Relaxed structures: P63/mmc CuAlO2(10-10) on I-42m Ag2ZnSnS4(001)

2 cells of CuAlO2(10-10) on 2 of Ag2ZnSnS4(001), with [1-210] along [100]; the film is strained by −3.5% and −3.8% in the plane and +2.0% along its normal. The learned potential PET-MAD placed the film on the substrate, for up to three pairs of terminations. DFT then relaxed up to 6 Å on each side of the interface, with the rest of the substrate held and the rest of the film rigid, and the same atoms of each slab alone.

The interface (16 Ag, 32 Al, 32 Cu, 64 O, 32 S, 8 Sn and 8 Zn atoms), relaxed in r2SCAN+rVV10:
192
Lattice="5.4507 0 0 0 10.9014 0 0 0 57.6" pbc="T T F"
Ag 2.716 0.005 6.879
Ag 2.716 5.455 6.879
S 1.13 1.625 7.291
S 4.308 3.839 7.286
S 1.13 7.076 7.291
S 4.308 9.29 7.286
Sn 5.448 0.004 8.736
Zn 2.724 2.728 8.678
Sn 5.448 5.455 8.736
Zn 2.724 8.179 8.678
S 4.025 1.396 10.126
S 1.421 4.066 10.125
S 4.025 6.847 10.126
S 1.421 9.516 10.125
Ag 2.725 0 11.767
Ag 0 2.725 11.767
Ag 2.725 5.451 11.767
Ag 0 8.176 11.767
S 1.328 1.328 13.406
S 4.122 4.122 13.406
S 1.328 6.779 13.406
S 4.122 9.573 13.406
Zn 0 0 14.805
Sn 2.725 2.725 14.805
Zn 0 5.451 14.805
Sn 2.725 8.176 14.805
S 4.122 1.328 16.204
S 1.328 4.122 16.204
S 4.122 6.779 16.204
S 1.328 9.573 16.204
Ag 2.725 0 17.843
Ag 0 2.725 17.843
Ag 2.725 5.451 17.843
Ag 0 8.176 17.843
S 1.397 1.397 19.482
S 4.054 4.054 19.482
S 1.397 6.848 19.482
S 4.054 9.504 19.482
Sn 0 0 20.881
Zn 2.725 2.725 20.881
Sn 0 5.451 20.881
Zn 2.725 8.176 20.881
S 4.054 1.397 22.28
S 1.397 4.054 22.28
S 4.054 6.848 22.28
S 1.397 9.504 22.28
Ag 2.725 0 23.919
Ag 0 2.725 23.919
Ag 2.725 5.451 23.919
Ag 0 8.176 23.919
S 1.317 1.366 25.537
S 4.128 9.53 25.536
S 4.152 4.126 25.592
S 1.293 6.769 25.591
Zn 5.448 10.897 26.913
Sn 2.727 2.729 26.966
Sn 2.717 8.165 26.964
Zn 5.447 5.448 27.058
S 3.893 1.073 28.326
S 1.555 9.823 28.321
S 1.579 4.321 28.448
S 3.87 6.58 28.45
Ag 0.063 2.637 28.982
Ag 5.378 8.271 28.989
Cu 2.715 0.028 31.178
Cu 5.439 0.026 31.261
O 2.709 1.874 31.351
O 5.44 1.865 31.363
O 2.72 9.083 31.351
O 5.439 9.089 31.358
Al 1.359 2.6 32.237
Al 4.065 2.587 32.24
Al 1.363 8.369 32.239
Al 4.07 8.357 32.236
O 2.714 3.677 32.995
O 5.436 3.674 32.978
Cu 5.439 5.479 33.05
O 2.713 7.281 32.995
O 5.442 7.283 32.979
Cu 2.714 5.479 33.064
Cu 1.351 0.03 33.938
Cu 4.076 0.026 33.938
O 1.35 1.825 33.929
O 4.076 1.822 33.931
O 1.352 9.136 33.929
O 4.078 9.133 33.928
Al 2.713 2.775 34.729
Al 5.439 2.775 34.726
Al 2.714 8.184 34.728
Al 5.44 8.183 34.725
O 1.35 3.691 35.566
O 4.077 3.69 35.565
Cu 1.351 5.48 35.553
Cu 4.077 5.48 35.553
O 1.351 7.269 35.566
O 4.078 7.269 35.566
Cu 2.714 0.029 36.406
Cu 5.439 0.029 36.406
O 2.714 1.832 36.403
O 5.44 1.832 36.402
O 2.714 9.128 36.401
O 5.439 9.128 36.401
Al 1.352 2.755 37.242
Al 4.077 2.755 37.242
Al 1.351 8.206 37.241
Al 4.076 8.206 37.241
O 2.715 3.687 38.077
O 5.441 3.687 38.077
Cu 2.714 5.481 38.071
Cu 5.439 5.481 38.071
O 2.712 7.274 38.079
O 5.438 7.274 38.079
Cu 1.351 0.03 38.911
Cu 4.077 0.03 38.911
O 1.352 1.824 38.909
O 4.077 1.824 38.909
O 1.351 9.138 38.907
O 4.076 9.138 38.907
Al 2.714 2.755 39.745
Al 5.44 2.755 39.745
Al 2.713 8.206 39.744
Al 5.439 8.206 39.744
O 1.353 3.687 40.581
O 4.078 3.687 40.581
Cu 1.351 5.481 40.574
Cu 4.077 5.481 40.574
O 1.349 7.274 40.582
O 4.075 7.274 40.582
Cu 2.714 0.03 41.414
Cu 5.439 0.03 41.414
O 2.714 1.824 41.412
O 5.44 1.824 41.412
O 2.713 9.138 41.41
O 5.439 9.138 41.41
Al 1.352 2.755 42.248
Al 4.077 2.755 42.248
Al 1.351 8.206 42.247
Al 4.076 8.206 42.247
O 2.715 3.687 43.084
O 5.441 3.687 43.084
Cu 2.714 5.481 43.077
Cu 5.439 5.481 43.077
O 2.712 7.274 43.085
O 5.438 7.274 43.085
Cu 1.351 0.03 43.918
Cu 4.077 0.03 43.918
O 1.352 1.824 43.915
O 4.077 1.824 43.915
O 1.351 9.138 43.913
O 4.076 9.138 43.913
Al 2.714 2.755 44.752
Al 5.44 2.755 44.752
Al 2.713 8.206 44.751
Al 5.439 8.206 44.751
O 1.352 3.679 45.587
O 4.077 3.679 45.587
Cu 1.352 5.481 45.582
Cu 4.077 5.481 45.582
O 1.35 7.283 45.587
O 4.075 7.283 45.587
Cu 2.715 0.029 46.433
Cu 5.44 0.029 46.433
O 2.715 1.817 46.423
O 5.44 1.817 46.423
O 2.713 9.141 46.423
O 5.438 9.141 46.423
Al 1.351 2.734 47.262
Al 4.077 2.734 47.262
Al 1.35 8.226 47.263
Al 4.075 8.226 47.263
O 2.714 3.684 48.053
O 5.44 3.684 48.053
Cu 2.712 5.479 48.05
Cu 5.437 5.479 48.05
O 2.712 7.274 48.052
O 5.438 7.274 48.052
Cu 1.349 0.027 48.937
Cu 4.074 0.027 48.937
O 1.351 1.835 49.01
O 4.076 1.835 49.01
O 1.349 9.121 49.011
O 4.074 9.121 49.011
Al 2.714 2.925 49.758
Al 5.439 2.925 49.758
Al 2.713 8.031 49.758
Al 5.438 8.031 49.758
O 1.351 3.64 50.643
O 4.077 3.64 50.643
O 1.349 7.313 50.64
O 4.075 7.313 50.64
Cu 1.352 5.476 50.715
Cu 4.077 5.476 50.715

The strained slab of P63/mmc CuAlO2(10-10) alone (32 Al, 32 Cu and 64 O atoms), relaxed in r2SCAN+rVV10:
128
Lattice="5.4507 0 0 0 10.9014 0 0 0 33.6" pbc="T T F"
Cu 2.713 0.028 7.109
Cu 5.439 0.028 7.109
O 2.713 1.866 7.154
O 5.439 1.866 7.154
O 2.713 9.091 7.152
O 5.439 9.091 7.152
Al 1.351 2.576 8.043
Al 4.076 2.576 8.043
Al 1.35 8.382 8.043
Al 4.076 8.382 8.043
O 2.713 3.674 8.787
O 5.439 3.674 8.787
O 2.713 7.285 8.788
O 5.438 7.285 8.788
Cu 2.713 5.479 8.877
Cu 5.439 5.479 8.877
O 1.351 1.825 9.74
O 4.076 1.825 9.74
O 1.35 9.135 9.739
O 4.076 9.135 9.739
Cu 1.35 0.029 9.755
Cu 4.076 0.029 9.755
Al 2.714 2.778 10.534
Al 5.439 2.778 10.534
Al 2.713 8.182 10.533
Al 5.439 8.182 10.533
O 1.351 3.692 11.371
O 4.077 3.692 11.371
Cu 1.351 5.481 11.364
Cu 4.077 5.481 11.364
O 1.35 7.269 11.372
O 4.076 7.269 11.372
Cu 2.714 0.031 12.216
Cu 5.439 0.031 12.216
O 2.714 1.834 12.209
O 5.44 1.834 12.209
O 2.713 9.129 12.207
O 5.439 9.129 12.207
Al 1.352 2.757 13.05
Al 4.077 2.757 13.05
Al 1.351 8.208 13.048
Al 4.076 8.208 13.048
O 2.715 3.689 13.885
O 5.441 3.689 13.885
Cu 2.714 5.482 13.878
Cu 5.439 5.482 13.878
O 2.712 7.276 13.886
O 5.438 7.276 13.886
Cu 1.351 0.032 14.719
Cu 4.077 0.032 14.719
O 1.352 1.825 14.716
O 4.077 1.825 14.716
O 1.351 9.139 14.714
O 4.076 9.139 14.714
Al 2.714 2.757 15.553
Al 5.44 2.757 15.553
Al 2.713 8.208 15.552
Al 5.439 8.208 15.552
O 1.353 3.689 16.388
O 4.078 3.689 16.388
Cu 1.351 5.482 16.381
Cu 4.077 5.482 16.381
O 1.349 7.276 16.389
O 4.075 7.276 16.389
Cu 2.714 0.032 17.222
Cu 5.439 0.032 17.222
O 2.714 1.825 17.22
O 5.44 1.825 17.22
O 2.713 9.139 17.217
O 5.439 9.139 17.217
Al 1.352 2.757 18.056
Al 4.077 2.757 18.056
Al 1.351 8.208 18.055
Al 4.076 8.208 18.055
O 2.715 3.689 18.891
O 5.441 3.689 18.891
Cu 2.714 5.482 18.885
Cu 5.439 5.482 18.885
O 2.712 7.276 18.893
O 5.438 7.276 18.893
Cu 1.351 0.032 19.725
Cu 4.077 0.032 19.725
O 1.352 1.825 19.723
O 4.077 1.825 19.723
O 1.351 9.139 19.721
O 4.076 9.139 19.721
Al 2.714 2.757 20.559
Al 5.44 2.757 20.559
Al 2.713 8.208 20.558
Al 5.439 8.208 20.558
O 1.352 3.68 21.394
O 4.077 3.68 21.394
Cu 1.352 5.482 21.39
Cu 4.077 5.482 21.39
O 1.35 7.284 21.394
O 4.075 7.284 21.394
Cu 2.715 0.03 22.241
Cu 5.44 0.03 22.241
O 2.715 1.819 22.231
O 5.44 1.819 22.231
O 2.713 9.143 22.23
O 5.438 9.143 22.23
Al 1.351 2.736 23.07
Al 4.077 2.736 23.07
Al 1.35 8.227 23.07
Al 4.075 8.227 23.07
O 2.714 3.686 23.86
O 5.44 3.686 23.86
Cu 2.712 5.481 23.858
Cu 5.437 5.481 23.858
O 2.712 7.275 23.86
O 5.438 7.275 23.86
Cu 1.349 0.029 24.744
Cu 4.074 0.029 24.744
O 1.351 1.837 24.817
O 4.076 1.837 24.817
O 1.349 9.122 24.819
O 4.074 9.122 24.819
Al 2.714 2.926 25.565
Al 5.439 2.926 25.565
Al 2.713 8.032 25.565
Al 5.438 8.032 25.565
O 1.349 7.315 26.448
O 4.075 7.315 26.448
O 1.351 3.641 26.451
O 4.077 3.641 26.451
Cu 1.352 5.478 26.523
Cu 4.077 5.478 26.523
